Relaxed point defects in CaSiP2 (P41212)

Each is one defect in a periodic cell, named by the atoms that it adds and removes. Nearby atoms may have rearranged, and its site needn't be the most stable one. Unless it was free, the lattice is the bulk crystal's, which may come from another functional.

K in place of one Ca atom (Ca63KP128Si64, charge -1), relaxed in r2SCAN:
256
Lattice="14.3696 0 0 0 14.3696 0 0 0 26.2402" pbc="T T T"
P 9.818 2.626 0
P 6.36 13.522 -0.002
P 2.679 6.378 0.175
P 9.83 6.37 0.208
P 2.691 13.521 0.17
P 9.834 13.554 0.218
Si 13.457 4.442 1.126
Si 13.455 11.599 1.138
Si 6.278 4.418 1.159
Si 6.278 11.601 1.164
Si 2.712 4.445 1.283
Si 9.894 4.426 1.304
Si 2.714 11.602 1.293
Si 9.891 11.608 1.307
Ca 4.451 1.114 1.696
Ca 11.766 1.115 1.672
Ca 4.521 8.293 1.681
Ca 11.706 8.297 1.673
Ca 8.07 1.106 1.824
Ca 0.887 8.214 1.794
Ca 8.074 8.29 1.805
K 0.848 1.07 1.855
P 8.04 4.122 2.546
P 0.849 4.406 2.522
P 0.851 11.285 2.525
P 8.039 11.294 2.55
P 4.534 4.092 2.563
P 11.733 4.087 2.559
P 4.539 11.248 2.57
P 11.724 11.252 2.565
P 6.223 0.49 4.008
P 9.93 0.529 4.039
P 2.753 7.702 4.02
P 6.244 7.661 3.991
P 9.93 7.701 4.016
P 13.419 7.666 3.994
P 2.777 0.511 4.089
P 13.356 0.476 4.089
Ca 2.7 4.681 4.739
Ca 2.703 11.896 4.747
Ca 9.898 4.686 4.75
Ca 9.897 11.89 4.754
Ca 6.259 4.697 4.871
Ca 13.449 4.693 4.862
Ca 6.257 11.899 4.872
Ca 13.44 11.905 4.87
Si 0.889 8.011 5.247
Si 0.876 0.817 5.275
Si 8.064 0.825 5.256
Si 8.076 8.012 5.251
Si 4.509 8.009 5.403
Si 11.69 8.013 5.403
Si 4.508 0.807 5.459
Si 11.654 0.806 5.48
P 0.946 9.957 6.34
P 8.133 9.958 6.344
P 0.938 2.771 6.359
P 8.127 2.769 6.352
P 4.439 2.744 6.599
P 11.592 2.75 6.617
P 0.964 6.214 6.56
P 8.151 6.214 6.563
P 4.438 9.934 6.568
P 11.616 9.935 6.57
P 0.955 13.392 6.59
P 8.146 13.401 6.573
P 4.41 6.232 6.781
P 11.594 6.235 6.78
P 4.424 13.404 6.83
P 11.556 13.398 6.856
Si 6.365 2.678 7.745
Si 13.537 2.679 7.741
Si 6.363 9.863 7.729
Si 13.545 9.862 7.726
Si 6.354 6.289 7.874
Si 13.538 6.289 7.872
Si 6.366 13.468 7.904
Si 13.526 13.465 7.897
Ca 2.474 8.105 8.245
Ca 9.662 8.105 8.249
Ca 2.467 0.918 8.253
Ca 9.65 0.92 8.27
Ca 2.487 4.469 8.361
Ca 9.677 4.47 8.366
Ca 2.485 11.653 8.368
Ca 9.665 11.653 8.374
P 13.884 0.937 9.15
P 6.677 4.444 9.123
P 13.851 4.443 9.122
P 6.702 8.123 9.137
P 13.883 8.123 9.135
P 6.685 11.61 9.133
P 13.854 11.609 9.13
P 6.714 0.94 9.158
P 3.11 2.648 10.552
P 10.291 2.648 10.561
P 3.07 6.335 10.574
P 10.254 6.336 10.578
P 3.111 9.832 10.551
P 10.295 9.832 10.556
P 3.072 13.521 10.579
P 10.252 13.521 10.587
Ca 6.078 6.299 11.31
Ca 13.261 6.299 11.309
Ca 6.08 13.483 11.318
Ca 13.26 13.482 11.314
Ca 6.07 2.668 11.438
Ca 13.25 2.666 11.434
Ca 6.071 9.848 11.437
Ca 13.251 9.848 11.435
Si 2.76 4.481 11.811
Si 9.944 4.482 11.816
Si 2.76 11.666 11.812
Si 9.944 11.665 11.817
Si 2.768 0.912 11.963
Si 9.95 0.912 11.971
Si 2.768 8.096 11.96
Si 9.953 8.097 11.963
P 0.816 4.539 12.904
P 8 4.54 12.908
P 0.816 11.724 12.904
P 8 11.723 12.909
P 0.843 0.842 13.127
P 8.027 0.843 13.134
P 4.557 4.557 13.122
P 11.743 4.558 13.123
P 0.844 8.027 13.124
P 8.028 8.026 13.127
P 4.557 11.74 13.122
P 11.743 11.74 13.125
P 4.541 0.817 13.343
P 11.727 0.817 13.346
P 4.541 8 13.341
P 11.726 8 13.344
Si 0.913 2.768 14.286
Si 8.098 2.769 14.29
Si 0.914 9.952 14.285
Si 8.098 9.951 14.288
Si 4.484 2.762 14.434
Si 11.67 2.762 14.436
Si 4.484 9.945 14.433
Si 11.67 9.945 14.435
Ca 2.668 6.069 14.806
Ca 9.855 6.07 14.807
Ca 2.668 13.255 14.807
Ca 9.855 13.254 14.809
Ca 6.302 6.08 14.926
Ca 13.488 6.079 14.927
Ca 6.302 13.264 14.931
Ca 13.488 13.264 14.929
P 2.651 3.112 15.695
P 6.336 3.076 15.673
P 9.838 3.114 15.697
P 13.524 3.075 15.672
P 2.651 10.295 15.694
P 6.336 10.257 15.671
P 9.837 10.295 15.695
P 13.524 10.257 15.671
P 0.944 6.706 17.101
P 4.442 6.668 17.124
P 8.131 6.706 17.096
P 11.629 6.668 17.125
P 0.945 13.888 17.104
P 4.442 13.853 17.127
P 8.13 13.891 17.101
P 11.629 13.853 17.128
Ca 4.477 2.492 17.879
Ca 11.663 2.49 17.88
Ca 4.477 9.676 17.875
Ca 11.663 9.677 17.876
Ca 0.927 2.478 17.993
Ca 8.113 2.479 17.99
Ca 0.927 9.668 17.993
Ca 8.113 9.667 17.988
Si 6.299 6.354 18.358
Si 13.482 6.355 18.364
Si 6.297 13.542 18.364
Si 13.481 13.543 18.368
Si 2.681 6.361 18.51
Si 9.867 6.361 18.508
Si 2.683 13.547 18.515
Si 9.868 13.548 18.513
P 6.244 4.41 19.449
P 13.425 4.411 19.455
P 6.242 11.599 19.453
P 13.425 11.6 19.461
P 6.226 0.967 19.675
P 13.411 0.968 19.68
P 2.751 4.436 19.669
P 9.936 4.437 19.667
P 6.229 8.153 19.664
P 13.408 8.153 19.672
P 2.751 11.623 19.674
P 9.937 11.623 19.67
P 2.781 0.949 19.895
P 9.966 0.949 19.893
P 2.78 8.134 19.889
P 9.965 8.134 19.885
Si 0.829 4.502 20.837
Si 8.014 4.507 20.836
Si 0.829 11.699 20.843
Si 8.014 11.693 20.837
Si 0.839 0.893 20.993
Si 8.022 0.893 20.988
Si 0.836 8.078 20.983
Si 8.022 8.078 20.982
Ca 4.722 6.265 21.352
Ca 11.892 6.265 21.363
Ca 4.713 13.451 21.374
Ca 11.9 13.451 21.377
Ca 4.706 2.706 21.489
Ca 11.89 2.711 21.491
Ca 4.715 9.895 21.476
Ca 11.882 9.898 21.482
P 0.53 2.744 22.227
P 7.709 2.747 22.22
P 0.485 6.245 22.241
P 7.671 6.247 22.241
P 0.523 9.932 22.22
P 7.708 9.93 22.217
P 7.674 13.43 22.247
P 0.493 13.434 22.257
P 4.133 4.55 23.625
P 11.196 4.551 23.628
P 4.119 11.703 23.636
P 11.211 11.707 23.636
P 4.134 0.854 23.69
P 11.285 0.858 23.681
P 4.143 8.042 23.662
P 11.27 8.045 23.666
Ca 8.288 0.885 24.442
Ca 1.117 8.069 24.421
Ca 8.285 8.071 24.429
Ca 1.097 0.88 24.512
Ca 1.146 4.521 24.533
Ca 1.139 11.701 24.549
Ca 8.284 4.516 24.558
Ca 8.286 11.702 24.559
Si 4.446 2.727 24.913
Si 11.595 2.734 24.903
Si 4.432 9.882 24.918
Si 11.607 9.889 24.911
Si 4.445 6.282 25.043
Si 11.584 6.28 25.04
Si 11.581 13.439 25.045
Si 4.45 13.437 25.052
P 6.377 2.643 26.025
P 13.537 2.69 25.958
P 6.372 9.827 26.022
P 13.552 9.82 26.004
P 2.655 2.658 26.2
P 6.355 6.343 26.232
P 13.506 6.357 26.193
P 2.635 9.797 26.231
P 9.814 9.814 26.233
P 13.495 13.495 26.178

Pd in place of one Si atom (Ca32P64PdSi31, charge -2), loosely relaxed in r2SCAN:
128
Lattice="7.1848 7.1848 0 -7.1848 7.1848 0 0 0 26.2402" pbc="T T T"
P 2.602 2.638 0.007
P 2.596 9.799 0.004
P -0.831 6.321 0.104
P -0.821 13.503 0.065
P -4.527 6.307 0.224
P 2.647 6.363 0.221
Si -0.91 4.384 1.202
Si -0.915 11.566 1.178
Si 2.692 4.423 1.315
Si 2.694 11.574 1.336
Ca -2.686 8.285 1.641
Ca 4.503 8.268 1.653
Ca 0.874 1.077 1.767
Ca 0.864 8.247 1.754
P -2.66 4.019 2.61
P 0.854 4.083 2.59
P -2.66 11.247 2.594
P 0.836 11.252 2.581
P -4.455 7.683 3.995
P -0.959 7.654 3.98
P 2.728 7.687 3.997
P 6.229 7.655 3.983
Ca -4.49 4.68 4.748
Ca 2.698 4.685 4.747
Ca -0.931 4.699 4.871
Ca -0.933 11.886 4.869
Si -6.304 8.008 5.239
Si 0.877 8.008 5.238
Si -2.699 7.996 5.385
Si 4.484 7.998 5.386
P 0.944 2.759 6.345
P 0.941 9.944 6.344
P -2.769 9.925 6.536
P 4.416 9.925 6.538
P -6.225 6.229 6.573
P 0.959 6.23 6.573
P -2.807 6.241 6.786
P 4.378 6.242 6.786
Si -0.844 2.673 7.71
Si -0.845 9.859 7.711
Si -0.853 6.299 7.864
Si -0.852 13.485 7.864
Ca -4.732 8.115 8.267
Ca 2.45 8.116 8.266
Ca 2.467 4.487 8.373
Ca 2.467 11.669 8.373
P -0.509 0.944 9.128
P -0.545 4.44 9.087
P -0.511 8.129 9.128
P -0.544 11.626 9.088
P 3.085 9.848 10.528
P -4.092 9.853 10.526
P -4.135 6.347 10.569
P 3.054 6.356 10.572
Ca -1.122 6.313 11.326
Ca 6.076 6.318 11.331
Ca -1.141 2.677 11.423
Ca -1.128 9.863 11.426
Si -4.445 4.49 11.803
Si 2.741 4.496 11.8
Si -4.436 8.121 11.945
Si 2.75 8.121 11.957
P 0.781 4.551 12.861
P 0.79 11.731 12.881
P 0.818 0.868 13.099
P -2.636 4.554 13.09
P 4.555 4.569 13.082
P 0.829 8.055 13.123
P -2.647 8.031 13.3
P 4.531 8.036 13.323
Si 0.883 2.792 14.268
Si 0.91 9.979 14.295
Si -2.716 2.784 14.448
Si -2.712 9.968 14.412
Ca -4.543 6.096 14.795
Ca 2.662 6.105 14.826
Ca -0.903 6.068 14.934
Ca -0.925 13.291 14.957
P -0.862 3.08 15.674
P 2.63 3.132 15.653
P -0.862 10.286 15.66
P 2.644 10.326 15.71
P -2.776 6.667 17.039
P 0.913 6.791 17.02
P -6.29 6.747 17.065
P 4.446 6.81 17.13
Ca -2.721 9.676 17.852
Ca 0.909 2.534 18.064
Ca 0.917 9.648 18.06
Ca 4.473 9.744 18.097
Si -0.918 6.417 18.317
Si -4.536 6.304 18.422
Si 6.281 6.417 18.39
Si 2.622 6.351 18.456
P 2.758 4.331 19.378
P -0.824 4.53 19.399
P -0.987 11.647 19.449
P 2.729 11.601 19.625
P -1.024 8.183 19.68
P -0.919 0.996 19.794
P -4.389 8.035 19.807
P 2.707 8.043 19.931
Si 0.808 11.656 20.81
Pd 0.99 4.576 20.909
Si -6.215 8.014 21.049
Si 0.742 7.976 21.029
Ca -2.52 6.234 21.289
Ca 4.664 6.301 21.347
Ca -2.82 9.906 21.438
Ca -1.514 2.891 21.797
P 0.452 9.912 22.19
P 1.316 2.597 22.348
P 0.5 13.364 22.255
P 0.205 6.284 22.405
P -3.048 4.514 23.687
P 4.096 4.564 23.693
P 4.2 8.045 23.709
P -3.105 7.985 23.752
Ca 1.135 4.512 24.435
Ca 1.1 8.067 24.364
Ca -6.044 7.976 24.451
Ca 1.135 11.646 24.48
Si -2.795 9.878 24.921
Si 4.409 9.88 24.962
Si -2.711 6.244 25.112
Si 4.454 6.277 25.103
P -0.813 2.64 26.034
P -0.829 9.819 26.009

Pd in place of one Si atom (Ca32P64PdSi31, atomic moments summing to 1.1 μB), relaxed in r2SCAN:
128
Lattice="7.1848 7.1848 0 -7.1848 7.1848 0 0 0 26.2402" pbc="T T T"
P -0.847 13.513 0.016
P -0.841 6.336 0.057
P -4.546 6.342 0.225
P 2.627 6.346 0.215
Si -0.913 4.402 1.189
Si -0.914 11.591 1.171
Si 2.692 4.412 1.316
Si 2.703 11.596 1.333
Ca -2.676 8.297 1.673
Ca 4.509 8.276 1.673
Ca 0.88 1.09 1.807
Ca 0.88 8.281 1.809
P -2.653 4.048 2.599
P 0.848 4.091 2.573
P -2.654 11.251 2.579
P 0.842 11.284 2.566
P -4.441 7.687 3.998
P -0.947 7.654 3.985
P 2.742 7.687 3.999
P 6.238 7.652 3.984
Ca -4.479 4.682 4.762
Ca 2.708 4.682 4.759
Ca -0.921 4.697 4.889
Ca -0.924 11.881 4.885
Si -6.293 8.005 5.243
Si 0.891 8.005 5.244
Si -2.688 7.996 5.393
Si 4.497 7.997 5.392
P 0.956 2.755 6.346
P 0.956 9.941 6.345
P -2.757 9.924 6.541
P 4.429 9.924 6.542
P -6.211 6.225 6.574
P 0.975 6.225 6.575
P -2.795 6.239 6.79
P 4.39 6.238 6.788
Si -0.831 2.667 7.712
Si -0.83 9.853 7.711
Si -0.837 6.295 7.864
Si -0.838 13.48 7.864
Ca -4.72 8.108 8.267
Ca 2.467 8.109 8.266
Ca 2.485 4.473 8.372
Ca 2.482 11.66 8.372
P -0.493 0.939 9.129
P -0.53 4.435 9.088
P -0.492 8.124 9.127
P -0.532 11.621 9.088
P -4.083 9.834 10.547
P 3.103 9.838 10.543
P -4.126 6.337 10.587
P 3.067 6.337 10.584
Ca -1.111 6.299 11.292
Ca 6.082 6.3 11.298
Ca -1.122 2.667 11.405
Ca -1.121 9.851 11.405
Si -4.427 4.478 11.811
Si 2.761 4.479 11.809
Si -4.418 8.105 11.964
Si 2.768 8.107 11.957
P 0.803 4.537 12.883
P 0.804 11.718 12.892
P 0.841 0.848 13.134
P -2.615 4.55 13.101
P 0.84 8.036 13.122
P -2.609 11.734 13.098
P -2.632 8.016 13.33
P 4.556 8.018 13.322
Si 0.911 2.778 14.278
Si 0.912 9.956 14.284
Si -2.694 2.766 14.429
Si -2.695 9.953 14.429
Ca -4.512 6.076 14.783
Ca 2.678 6.084 14.767
Ca -0.881 6.09 14.897
Ca -0.873 13.276 14.911
P -0.843 3.085 15.673
P 2.652 3.124 15.684
P -0.845 10.264 15.676
P 2.655 10.297 15.692
P 0.945 6.817 17.04
P -6.235 6.676 17.112
P -2.749 6.683 17.111
P 4.454 6.706 17.089
Ca -2.709 9.683 17.872
Ca 4.477 9.671 17.872
Ca 0.927 2.433 17.99
Ca 0.923 9.72 18.014
Si -0.86 6.434 18.324
Si 6.283 6.367 18.363
Si -4.49 6.373 18.526
Si 2.662 6.421 18.457
P -0.888 4.449 19.34
P 2.66 4.425 19.467
P -0.97 11.617 19.467
P -4.416 4.446 19.677
P 6.22 8.141 19.703
P -0.966 8.165 19.709
P -4.395 8.126 19.931
P 2.798 8.128 19.917
Pd 0.821 4.552 20.845
Si 0.827 11.695 20.833
Si 0.834 0.867 21.025
Si 0.844 8.083 21.01
Ca -2.441 6.26 21.39
Ca 4.703 6.273 21.397
Ca -2.416 2.714 21.504
Ca -2.512 9.882 21.512
P 0.517 9.953 22.22
P 0.506 2.65 22.306
P 0.477 13.394 22.259
P 0.463 6.342 22.35
P -3.045 4.532 23.676
P 4.065 4.532 23.665
P -3.066 8.018 23.724
P 4.111 8.036 23.714
Ca 1.095 4.507 24.493
Ca -6.084 8.029 24.461
Ca 1.096 8.095 24.471
Ca 1.142 11.695 24.546
Si -2.766 9.89 24.934
Si 4.439 9.885 24.946
Si -2.751 6.259 25.107
Si 4.409 6.261 25.085
P -0.8 2.644 26.037
P -0.809 9.836 26.013
P 2.607 2.635 26.225
P 2.624 9.823 26.236

Pd in place of one Si atom (Ca32P64PdSi31, charge +2), loosely relaxed in r2SCAN:
128
Lattice="7.1848 7.1848 0 -7.1848 7.1848 0 0 0 26.2402" pbc="T T T"
P 2.635 6.344 0.204
P -4.589 6.369 0.216
Si -0.901 4.412 1.165
Si -0.889 11.614 1.182
Si 2.7 4.408 1.316
Si 2.696 11.614 1.323
Ca -2.673 8.3 1.719
Ca 4.511 8.307 1.706
Ca 0.889 1.112 1.825
Ca 0.888 8.29 1.856
P -2.644 4.079 2.56
P 0.849 4.099 2.552
P -2.644 11.266 2.563
P 0.856 11.301 2.572
P -4.444 7.713 3.993
P -0.947 7.67 3.984
P 2.744 7.707 3.994
P 6.238 7.672 3.973
Ca -4.472 4.709 4.775
Ca 2.71 4.703 4.772
Ca -0.922 4.717 4.898
Ca -0.923 11.904 4.901
Si -6.297 8.03 5.238
Si 0.892 8.03 5.243
Si -2.691 8.021 5.391
Si 4.499 8.02 5.386
P 0.951 2.783 6.334
P 0.953 9.969 6.335
P -2.761 2.767 6.523
P -2.762 9.953 6.526
P 0.973 6.249 6.569
P -6.214 6.251 6.568
P -2.8 6.262 6.782
P 4.387 6.263 6.78
Si -0.839 2.696 7.698
Si -0.837 9.881 7.698
Si -0.843 6.325 7.854
Si -0.843 13.51 7.856
Ca -4.723 8.137 8.257
Ca 2.464 8.137 8.257
Ca 2.474 4.501 8.368
Ca 2.472 11.689 8.367
P -0.501 0.971 9.118
P -0.54 4.463 9.076
P -0.5 8.155 9.116
P -0.54 11.648 9.077
P 3.09 9.87 10.545
P -4.144 6.377 10.583
P 3.043 6.363 10.58
P -4.106 9.862 10.559
Ca -1.132 6.33 11.254
Ca 6.05 6.327 11.261
Ca -1.136 2.699 11.379
Ca -1.146 9.883 11.378
Si -4.45 4.518 11.799
Si 2.74 4.511 11.81
Si 2.747 8.134 11.943
Si -4.441 8.133 11.967
P 0.78 4.574 12.887
P 0.782 11.775 12.881
P -2.64 4.597 13.09
P 4.554 4.591 13.106
P 0.817 8.064 13.114
P 0.828 0.88 13.165
P -2.656 8.046 13.34
P 4.537 8.039 13.315
Si 0.902 9.996 14.232
Si 0.893 2.821 14.279
Si -2.723 2.796 14.383
Si -2.724 9.988 14.416
Ca 2.65 6.138 14.729
Ca -4.539 6.141 14.784
Ca -0.924 6.121 14.859
Ca -0.877 13.327 14.907
P -0.846 10.301 15.641
P 2.636 10.331 15.65
P -0.893 3.1 15.657
P 2.633 3.17 15.698
P 0.895 6.528 17.064
P 4.482 6.577 17.193
P -2.829 6.859 17.176
P -6.261 6.883 17.296
Ca 0.896 9.452 17.791
Ca 4.437 9.571 17.777
Ca -2.626 9.894 17.778
Ca 0.794 2.616 17.923
Si -0.959 6.389 18.347
Si 2.645 6.175 18.443
Si -4.505 6.199 18.532
Si 6.29 6.48 18.567
P 2.636 11.286 19.3
P -1.083 4.485 19.474
P 2.694 4.205 19.633
P 2.702 8.04 19.696
P -1.016 8.174 19.693
P -1.031 11.756 19.7
P 5.998 8.269 19.96
P -4.264 7.275 20.594
Si 0.945 11.528 20.696
Si 0.745 4.427 20.768
Si 0.844 8.07 20.899
Pd 0.787 0.954 21.024
Ca 4.135 6.231 21.43
Ca 4.243 9.925 21.474
Ca -2.446 9.869 21.563
Ca -1.837 6.205 21.753
P -5.494 6.169 21.972
P 0.058 2.833 22.179
P 0.974 6.208 22.182
P 0.717 9.88 22.203
P 4.241 4.517 23.694
P -3.135 4.557 23.694
P -2.994 8.049 23.74
P 4.168 8.027 23.719
Ca -6.09 8.121 24.367
Ca 1.122 8.059 24.498
Ca 1.152 4.522 24.581
Ca 1.098 11.684 24.597
Si 4.426 9.889 24.944
Si -2.702 9.887 24.988
Si -2.795 6.282 25.132
Si 4.433 6.271 25.108
P -0.789 2.67 25.976
P -0.761 9.828 26.057
P 2.625 2.629 26.205
P -0.838 6.331 26.233
P 2.619 9.828 26.231
P -0.806 13.534 26.229

Pd in place of one Si atom (Ca32P64PdSi31, charge -4), relaxed in r2SCAN:
128
Lattice="7.1848 7.1848 0 -7.1848 7.1848 0 0 0 26.2402" pbc="T T T"
P 2.605 2.642 0.01
P 2.606 9.809 0.018
P -0.829 6.327 0.11
P -0.82 13.506 0.073
P -4.526 6.317 0.235
P 2.651 6.364 0.228
Si -0.906 4.391 1.214
Si -0.908 11.57 1.191
Si 2.694 4.425 1.322
Si 2.701 11.584 1.349
Ca -2.681 8.294 1.665
Ca 4.509 8.275 1.679
Ca 0.882 1.087 1.789
Ca 0.873 8.252 1.775
P -2.655 4.034 2.626
P 0.859 4.098 2.6
P -2.657 11.255 2.604
P 0.844 11.261 2.593
P -4.451 7.692 4.016
P -0.948 7.672 4
P 2.732 7.694 4.016
P 6.24 7.671 4.003
Ca -4.482 4.673 4.792
Ca 2.706 4.677 4.79
Ca -0.927 4.701 4.905
Ca -0.929 11.886 4.901
Si -6.298 8.01 5.273
Si 0.885 8.01 5.272
Si -2.691 7.999 5.408
Si 4.492 8 5.409
P 0.949 2.775 6.358
P 0.946 9.96 6.358
P -2.76 9.932 6.548
P 0.959 6.211 6.581
P 4.425 9.932 6.55
P 0.959 13.394 6.58
P -2.797 6.234 6.792
P 4.388 6.234 6.791
Si -0.836 2.681 7.726
Si -0.837 9.867 7.727
Si -0.846 6.294 7.885
Si -0.845 13.48 7.885
Ca -4.746 8.112 8.278
Ca 2.437 8.112 8.276
Ca 2.453 4.483 8.405
Ca 2.453 11.667 8.405
P -0.507 0.945 9.112
P -0.553 4.439 9.093
P -0.508 8.129 9.114
P -0.553 11.624 9.094
P -4.095 9.847 10.534
P 3.081 9.845 10.535
P -4.139 6.35 10.562
P 3.047 6.355 10.564
Ca -1.131 6.308 11.286
Ca 6.06 6.315 11.287
Ca -1.153 2.678 11.4
Ca -1.142 9.863 11.403
Si -4.444 4.492 11.784
Si 2.742 4.497 11.782
Si -4.434 8.112 11.934
Si 2.751 8.113 11.944
P 0.783 4.555 12.852
P 0.79 11.736 12.867
P 0.819 0.862 13.09
P -2.639 4.566 13.08
P 4.55 4.577 13.074
P 0.829 8.05 13.113
P -2.646 8.024 13.29
P 4.533 8.027 13.304
Si 0.882 2.792 14.251
Si 0.907 9.98 14.272
Si -2.708 2.783 14.423
Si -2.717 9.968 14.393
Ca -4.536 6.101 14.784
Ca 2.664 6.098 14.811
Ca -0.901 6.081 14.914
Ca -0.911 13.303 14.92
P 2.626 3.121 15.644
P -0.864 10.288 15.641
P -0.857 3.081 15.657
P 2.645 10.316 15.685
P -2.777 6.701 17.033
P 0.908 6.763 17.03
P -6.279 6.744 17.062
P 4.457 6.815 17.083
Ca -2.726 9.695 17.855
Ca 0.914 9.648 18.039
Ca 0.913 2.585 18.119
Ca 4.469 9.737 18.059
Si -0.929 6.372 18.324
Si -4.523 6.313 18.426
Si 2.653 6.352 18.443
Si 6.277 6.396 18.359
P 2.796 4.379 19.409
P -0.928 4.466 19.372
P -0.99 11.633 19.436
P 2.733 11.612 19.632
P -1.01 8.169 19.671
P -0.923 0.955 19.77
P -4.397 8.022 19.842
P 2.72 8.083 19.889
Si 0.804 11.667 20.796
Pd 0.926 4.524 20.89
Si 0.771 8.009 21.025
Si -6.249 7.984 21.062
Ca -2.41 6.223 21.294
Ca 4.579 6.263 21.291
Ca -2.855 9.91 21.415
Ca -1.62 2.836 21.735
P 0.464 9.929 22.177
P 1.182 2.574 22.336
P 0.453 13.344 22.261
P 0.341 6.329 22.401
P -3.042 4.516 23.699
P 4.117 4.557 23.703
P 4.2 8.042 23.715
P -3.09 7.989 23.754
Ca 1.138 4.503 24.377
Ca -6.053 7.978 24.428
Ca 1.114 8.082 24.362
Ca 1.138 11.647 24.475
Si -2.784 9.877 24.932
Si 4.422 9.878 24.972
Si -2.711 6.25 25.12
Si 4.454 6.277 25.107
P -0.82 9.821 26.027
P -0.807 2.642 26.056

Pd in place of one Si atom (Ca32P64PdSi31, charge -3, atomic moments summing to 0.6 μB), relaxed in r2SCAN:
128
Lattice="7.1848 7.1848 0 -7.1848 7.1848 0 0 0 26.2402" pbc="T T T"
P 2.616 2.641 0
P 2.613 9.813 0.014
P -0.836 6.327 0.106
P -0.822 13.511 0.069
P -4.524 6.323 0.238
P 2.651 6.357 0.222
Si -0.906 4.393 1.206
Si -0.901 11.579 1.19
Si 2.697 4.422 1.314
Si 2.704 11.586 1.343
Ca -2.676 8.291 1.64
Ca 4.514 8.276 1.645
Ca 0.881 1.086 1.748
Ca 0.873 8.245 1.742
P -2.653 4.029 2.624
P 0.861 4.089 2.594
P -2.652 11.251 2.599
P 0.85 11.256 2.594
P -4.448 7.684 3.998
P -0.949 7.654 3.986
P 2.736 7.683 3.998
P 6.24 7.653 3.985
Ca -4.48 4.685 4.749
Ca 2.707 4.685 4.744
Ca -0.923 4.701 4.869
Ca -0.925 11.886 4.868
Si -6.296 8.009 5.242
Si 0.887 8.009 5.242
Si -2.693 7.998 5.387
Si 4.492 7.998 5.385
P 0.949 2.76 6.349
P 0.947 9.945 6.349
P -2.76 9.926 6.54
P 4.424 9.924 6.541
P -6.22 6.229 6.577
P 0.965 6.229 6.576
P -2.8 6.242 6.787
P 4.385 6.242 6.786
Si -0.838 2.673 7.714
Si -0.839 9.859 7.716
Si -0.847 6.297 7.868
Si -0.847 13.483 7.868
Ca -4.728 8.116 8.27
Ca 2.456 8.115 8.268
Ca 2.466 4.487 8.378
Ca 2.467 11.669 8.378
P -0.509 0.943 9.131
P -0.541 4.44 9.093
P -0.511 8.127 9.132
P -0.54 11.626 9.094
P 3.079 9.849 10.526
P -4.098 9.853 10.524
P -4.13 6.348 10.561
P 3.051 6.354 10.563
Ca -1.122 6.313 11.346
Ca 6.067 6.318 11.344
Ca -1.146 2.676 11.435
Ca -1.136 9.862 11.438
Si -4.447 4.493 11.8
Si 2.737 4.499 11.798
Si -4.437 8.116 11.943
Si 2.745 8.117 11.953
P 0.779 4.549 12.857
P 0.785 11.731 12.872
P 0.817 0.865 13.091
P -2.641 4.556 13.089
P 4.547 4.567 13.083
P 0.824 8.054 13.117
P -2.651 8.032 13.3
P 4.527 8.033 13.312
Si 0.878 2.789 14.265
Si 0.9 9.98 14.29
Si -2.712 2.781 14.444
Si -2.725 9.969 14.419
Ca -4.536 6.101 14.82
Ca 2.659 6.094 14.853
Ca -0.908 6.062 14.974
Ca -0.914 13.293 14.972
P -0.857 3.079 15.669
P 2.616 3.127 15.657
P -0.869 10.293 15.656
P 2.638 10.326 15.693
P -2.779 6.73 17.042
P 0.912 6.773 17.045
P -6.271 6.744 17.07
P 4.453 6.814 17.09
Ca -2.731 9.692 17.886
Ca 0.916 9.657 18.07
Ca 4.461 9.725 18.069
Ca 0.91 2.588 18.153
Si -0.927 6.375 18.335
Si -4.517 6.322 18.442
Si 6.278 6.385 18.357
Si 2.656 6.349 18.463
P 2.792 4.382 19.426
P -0.946 4.461 19.359
P -0.998 11.623 19.439
P 2.735 11.616 19.638
P -1.003 8.17 19.681
P -0.925 0.937 19.759
P -4.401 8.03 19.865
P 2.728 8.09 19.9
Si 0.802 11.672 20.797
Pd 0.907 4.524 20.874
Si 0.777 8.003 21.036
Si -6.268 7.985 21.071
Ca -2.392 6.229 21.297
Ca 4.582 6.26 21.291
Ca -2.853 9.909 21.424
Ca -1.704 2.816 21.689
P 0.48 9.931 22.172
P 1.085 2.579 22.336
P 0.454 13.34 22.26
P 0.355 6.322 22.4
P -3.053 4.524 23.692
P 4.146 4.552 23.701
P -3.066 8 23.748
P 4.179 8.045 23.712
Ca 1.12 8.092 24.34
Ca 1.156 4.493 24.358
Ca -6.032 7.978 24.404
Ca 1.135 11.647 24.466
Si -2.766 9.878 24.933
Si 4.428 9.885 24.961
Si -2.716 6.255 25.112
Si 4.451 6.281 25.099
P -0.803 2.649 26.049
P -0.808 9.826 26.036
